Relaxed structures from a DFT study of interstitial C in a stack of orthorhombic Hf0.5Zr0.5O2 between TiN(111) electrodes with 5.6 more O per nm²

They can include metastable forms and reference structures, such as a clean host or a free molecule. Learned potentials proposed many of the starting structures, and made any amorphous part.

A periodic cell (CHf36N60O162Ti80Zr36), relaxed in r2SCAN:
375
Lattice="15.1531 0 0 0 10.5307 0 -0.4786 1.3889 25.1728" pbc="T T T"
Ti 1.719 2.493 0.025
Ti 7.691 2.516 0.014
Ti 4.667 2.563 0.015
Ti 9.171 5.08 0.028
Ti 12.284 5.239 0.007
Ti 1.693 7.77 0.038
Ti 4.65 7.836 0.012
Ti 7.726 7.792 0.006
Ti 10.721 7.813 0.018
Ti 9.184 10.341 0.035
Ti 3.172 10.364 0.045
Ti 3.205 5.117 0.068
N 13.77 0.835 1.045
N 12.243 3.451 0.993
N 1.661 0.765 1.124
N 4.681 0.783 1.121
N 7.692 0.77 1.127
N 10.712 0.768 1.093
N 0.179 3.432 1.068
N 6.189 3.427 1.117
N 1.647 6.026 1.113
N 7.694 6.04 1.125
N 10.74 6.014 1.066
N 4.687 6.067 1.141
N 13.773 6.083 1.104
N 0.13 8.698 1.068
N 6.196 8.691 1.109
N 12.264 8.713 1.075
N 3.184 3.394 1.167
N 9.183 3.368 1.16
N 9.213 8.636 1.155
N 3.171 8.658 1.168
Ti 12.272 1.687 2.248
Ti 13.783 4.311 2.234
Ti 9.218 1.648 2.298
Ti 0.119 1.661 2.27
Ti 3.158 1.656 2.304
Ti 6.191 1.667 2.309
Ti 1.657 4.294 2.289
Ti 4.694 4.286 2.333
Ti 7.685 4.28 2.324
Ti 10.72 4.273 2.264
Ti 0.11 6.933 2.281
Ti 3.185 6.937 2.325
Ti 6.192 6.933 2.31
Ti 9.222 6.921 2.301
Ti 12.269 6.947 2.29
Ti 4.682 9.547 2.323
Ti 7.703 9.544 2.323
Ti 1.66 9.561 2.291
Ti 10.728 9.556 2.276
Ti 13.769 9.596 2.254
N 1.639 2.546 3.529
N 10.743 2.537 3.519
N 13.765 2.555 3.493
N 0.126 5.18 3.517
N 9.216 5.154 3.549
N 12.255 5.181 3.504
N 1.64 7.809 3.531
N 10.744 7.803 3.534
N 13.771 7.823 3.511
N 0.128 10.45 3.518
N 12.258 10.456 3.501
N 4.684 2.535 3.564
N 7.704 2.523 3.571
N 3.165 5.175 3.557
N 6.192 5.157 3.574
N 4.688 7.801 3.575
N 7.705 7.787 3.572
N 3.172 10.441 3.555
N 6.189 10.42 3.569
N 9.213 10.419 3.553
Ti 0.101 3.416 4.744
Ti 1.636 0.803 4.781
Ti 4.688 0.802 4.803
Ti 7.69 0.755 4.818
Ti 10.736 0.784 4.776
Ti 13.77 0.793 4.757
Ti 3.153 3.414 4.793
Ti 6.21 3.377 4.848
Ti 9.241 3.407 4.784
Ti 12.267 3.44 4.752
Ti 4.689 6.047 4.805
Ti 7.697 6.019 4.818
Ti 10.73 6.045 4.78
Ti 1.632 6.068 4.779
Ti 13.773 6.054 4.769
Ti 6.2 8.65 4.847
Ti 0.12 8.691 4.758
Ti 3.167 8.694 4.802
Ti 9.224 8.672 4.794
Ti 12.271 8.703 4.753
N 3.157 1.69 5.943
N 12.26 1.693 5.928
N 1.614 4.313 5.942
N 10.741 4.322 5.934
N 12.261 6.957 5.938
N 1.641 9.592 5.944
N 10.745 9.591 5.932
N 6.185 1.62 6.032
N 9.241 1.647 5.968
N 0.131 1.679 5.962
N 7.717 4.242 6.045
N 4.667 4.268 5.991
N 13.757 4.301 5.957
N 0.131 6.945 5.951
N 6.186 6.888 6.031
N 9.241 6.911 5.972
N 3.148 6.952 5.955
N 4.671 9.535 6.011
N 7.72 9.506 6.039
N 13.764 9.576 5.955
Ti 1.685 2.581 7.04
Ti 10.77 2.591 7.024
Ti 0.118 5.198 7.04
Ti 12.213 5.205 7.032
Ti 1.66 7.853 7.038
Ti 10.771 7.865 7.028
Ti 3.146 10.495 7.044
Ti 12.225 10.477 7.027
Ti 7.726 2.444 7.103
Ti 4.637 2.526 7.103
Ti 13.762 2.551 7.051
Ti 3.175 5.229 7.077
Ti 9.245 5.183 7.081
Ti 7.735 7.698 7.119
Ti 13.774 7.822 7.051
Ti 6.186 10.376 7.107
Ti 9.252 10.447 7.082
Ti 0.133 10.453 7.051
Ti 6.116 5.162 7.167
Ti 4.635 7.698 7.166
O 1.598 0.858 8.325
O 10.754 0.863 8.259
O 3.1 3.467 8.286
O 12.296 3.487 8.326
O 1.531 6.137 8.282
O 10.75 6.148 8.271
O 3.118 8.795 8.271
O 12.304 8.765 8.297
O 4.561 0.638 8.54
O 7.58 0.622 8.499
O 13.922 0.787 8.472
O 6.372 3.22 8.498
O 9.37 3.267 8.5
O -0.047 3.425 8.517
C 4.522 5.933 8.491
O 7.626 5.873 8.482
O 13.938 6.058 8.501
O 9.363 8.535 8.496
O 6.413 8.565 8.538
O -0.039 8.696 8.52
Hf 0.519 1.821 9.812
Hf 13.477 4.417 9.78
Hf 0.508 7.053 9.802
Hf 13.473 9.682 9.761
Hf 5.886 1.582 9.891
Hf 8.068 4.204 9.862
Hf 5.856 6.826 9.875
Hf 8.026 9.463 9.856
Hf 10.638 1.957 9.993
Hf 3.444 4.637 9.967
Hf 10.606 7.201 10.02
Hf 3.328 9.853 10.013
O 12.109 5.798 10.615
O 12.106 11.085 10.619
O 4.699 3.125 10.742
O 1.856 3.158 10.671
O 9.275 5.755 10.709
O 1.849 8.459 10.65
O 9.339 11.065 10.738
O 1.977 5.912 10.822
O 4.626 8.466 10.777
O 12.039 8.53 10.817
O 1.942 0.636 10.874
O 7.294 2.575 10.885
O 12.046 3.26 10.853
O 6.716 5.192 10.93
O 7.221 7.905 10.992
O 6.743 10.532 10.961
O 14.622 5.817 11.138
O 14.516 8.451 11.142
O 14.598 11.088 11.1
O 14.529 3.206 11.156
O 9.519 3.306 11.242
O 9.47 8.631 11.165
O 4.465 0.679 11.285
O 4.553 6.048 11.359
Zr 10.868 10.014 12.047
Zr 13.064 1.916 12.148
Zr 3.096 2.082 12.121
Zr 10.871 4.698 12.088
Zr 3.097 7.394 12.098
Zr 0.968 4.573 12.173
Zr 13.055 7.207 12.158
Zr 0.92 9.822 12.164
O 3.3 4.177 12.336
O 10.673 6.811 12.267
Zr 8.441 1.67 12.382
Zr 5.481 4.406 12.424
Zr 8.453 7.024 12.399
Zr 5.503 9.6 12.431
O 1.56 3.018 13.44
O 6.834 3.121 13.425
O 11.826 3.203 13.395
O 12.414 5.641 13.371
O 7.086 5.775 13.424
O 11.916 8.536 13.407
O 12.299 10.979 13.406
O 2.132 11.099 13.446
O 2.082 5.918 13.453
O 1.651 8.363 13.456
O 6.899 8.39 13.48
O 7.058 11.017 13.469
O 4.328 7.903 13.72
O 9.626 10.525 13.661
O 9.672 5.19 13.771
O 14.157 2.413 13.924
O 4.246 2.541 13.851
O -0.189 5.053 13.903
O 14.205 7.703 13.875
O -0.237 10.359 13.869
O 9.199 2.562 14.057
O 9.214 7.863 14.114
O 4.737 10.453 14.128
O 4.784 5.194 14.209
Hf 10.906 1.604 14.596
Hf 3.036 4.224 14.631
Hf 10.937 6.865 14.556
Hf 0.714 1.553 14.707
Hf 5.829 1.61 14.75
Hf 8.091 4.236 14.704
Hf 13.268 4.183 14.66
Hf 0.717 6.848 14.712
Hf 3.036 9.495 14.669
Hf 8.115 9.533 14.74
Hf 13.253 9.493 14.68
Hf 5.858 6.896 14.753
O 12.203 5.605 15.845
O 1.754 2.954 15.949
O 11.851 2.963 15.896
O 11.854 8.232 15.888
O 12.199 10.866 15.912
O 6.79 2.995 15.994
O 2.115 5.587 15.962
O 7.158 5.625 15.977
O 1.759 8.215 15.975
O 6.813 8.265 16.02
O 2.09 10.849 15.979
O 7.144 10.891 16.006
O 9.848 6.352 16.339
O 9.82 1.063 16.356
O 4.101 3.713 16.447
O 14.258 8.946 16.427
O 4.123 8.967 16.427
O -0.292 1.028 16.469
O 4.796 1.112 16.542
O 9.148 3.728 16.453
O 14.232 3.682 16.458
O -0.28 6.297 16.455
O 4.818 6.407 16.542
O 9.158 9.016 16.492
Zr 10.835 4.59 17.141
Zr 8.197 1.947 17.241
Zr 13.197 1.932 17.202
Zr 0.747 4.562 17.246
Zr 13.207 7.208 17.172
Zr 10.83 9.85 17.209
Zr 3.117 1.958 17.273
Zr 5.749 4.589 17.263
Zr 3.128 7.212 17.275
Zr 8.236 7.197 17.251
Zr 0.735 9.832 17.29
Zr 5.761 9.841 17.276
O 12.202 5.848 18.407
O 11.828 3.216 18.453
O 7.145 5.896 18.535
O 11.856 8.478 18.456
O 12.195 11.122 18.515
O 7.153 11.151 18.544
O 1.754 3.249 18.569
O 6.81 3.266 18.573
O 2.092 5.872 18.56
O 1.775 8.515 18.581
O 6.8 8.525 18.6
O 2.082 11.154 18.58
O 14.248 2.521 18.938
O 9.784 5.197 18.859
O 14.253 7.831 18.924
O 9.201 2.547 18.974
O 4.141 2.573 19.038
O -0.303 5.183 18.973
O 4.729 5.191 19.013
O 4.155 7.84 19.03
O 9.216 7.827 18.973
O -0.296 10.436 19.034
O 9.803 10.448 18.956
O 4.737 10.457 19.02
Hf 13.167 4.264 19.684
Hf 10.9 6.895 19.71
Hf 0.704 1.663 19.811
Hf 5.816 1.663 19.773
Hf 10.851 1.656 19.757
Hf 3.091 4.285 19.834
Hf 8.209 4.302 19.781
Hf 0.699 6.915 19.762
Hf 5.821 6.924 19.781
Hf 3.128 9.543 19.839
Hf 8.181 9.542 19.802
Hf 13.171 9.517 19.751
O 12.176 5.594 20.922
O 11.841 2.972 21.03
O 11.818 8.245 21.019
O 7.109 5.572 21.082
O 7.116 10.849 21.086
O 12.201 10.921 21.121
O 1.699 2.976 21.165
O 6.763 2.979 21.182
O 2.075 5.621 21.162
O 1.681 8.248 21.177
O 6.801 8.212 21.215
O 2.123 10.87 21.172
O 14.207 3.633 21.34
O 9.711 6.239 21.275
O 9.225 3.614 21.435
O -0.345 6.338 21.405
O 4.739 6.289 21.429
O 14.158 8.96 21.422
O 9.737 11.516 21.388
O 4.761 11.56 21.44
O 4.117 3.644 21.549
O 9.217 8.878 21.478
O -0.308 11.542 21.518
O 4.126 8.878 21.556
Zr 8.2 1.921 22.232
Zr 10.823 9.808 22.218
Zr 3.151 1.921 22.263
Zr 13.271 2.052 22.329
Zr 10.845 4.667 22.277
Zr 3.133 7.112 22.306
Zr 8.226 7.083 22.28
Zr 0.6 9.793 22.258
Zr 0.464 4.687 22.352
Zr 5.693 4.671 22.387
Zr 5.694 9.912 22.391
Zr 13.263 7.236 22.499
O 11.703 6.246 23.302
O 14.053 5.46 23.601
O 11.825 3.178 23.723
O 11.833 8.758 23.72
O -0.306 2.998 23.818
O 9.554 5.304 23.783
O 7.012 5.809 23.761
O -0.272 8.38 23.809
O 7.16 10.997 23.781
O 5.706 3.18 23.905
O 1.436 5.683 23.913
O 4.208 5.699 23.864
O 5.703 8.463 23.929
O 1.209 10.889 23.929
O 4.207 10.948 23.866
O 13.303 11.141 23.874
O 8.639 2.843 23.993
O 2.718 2.958 23.977
O 8.699 8.177 23.98
O 2.703 8.259 23.969
O 10.205 10.883 23.95
Ti 13.372 3.984 25.072
Ti -0.362 6.602 25.097
Ti 13.293 9.21 25.099
Ti -0.312 11.87 25.139
Ti 11.759 11.861 25.14
Ti 10.166 3.898 25.158
Ti 5.677 6.581 25.17
Ti 5.701 11.841 25.159
